Relaxed structures from a DFT study of the gas-phase reaction Si(CH3)3(N(CH3)2) + SiF(OH)(OSiH3)2 → Si(CH3)3(OSiF(OSiH3)2) + HN(CH3)2; second reactant: a molecular model of a silanol beside a fluoride, surface modeled: silica

They can include metastable forms and fragments. Learned potentials proposed many of the starting structures.

The reactants' complex (5 C, 1 F, 22 H, 1 N, 3 O and 4 Si atoms, singlet), relaxed in ωB97X-D3(BJ):
36
pbc="F F F"
C 1.708 -1.466 0.847
H 2.088 -0.88 0
H 1.587 -2.506 0.5
H 2.471 -1.459 1.65
N 0.423 -0.934 1.303
C -0.101 -1.711 2.427
H 0.563 -1.672 3.312
H -1.093 -1.338 2.718
H -0.214 -2.768 2.133
Si 0.313 0.823 1.447
C -1.449 1.244 1.892
H -1.611 2.328 1.77
H -2.156 0.722 1.228
H -1.694 0.988 2.934
C 1.491 1.447 2.759
H 2.537 1.215 2.504
H 1.408 2.54 2.868
H 1.273 0.997 3.741
C 0.751 1.577 -0.204
H 0.075 1.231 -1
H 0.647 2.672 -0.139
H 1.787 1.364 -0.51
O -1.391 -1.506 -0.621
H -0.703 -1.284 0.077
Si -1.006 -1.372 -2.173
F -1.515 -2.662 -2.952
O 0.596 -1.254 -2.395
Si 1.689 -0.415 -3.283
H 1.171 0.933 -3.621
H 2.924 -0.278 -2.469
H 2.005 -1.154 -4.531
O -1.724 -0.088 -2.863
Si -2.94 0.929 -2.429
H -3.251 1.786 -3.598
H -2.509 1.787 -1.295
H -4.148 0.165 -2.028
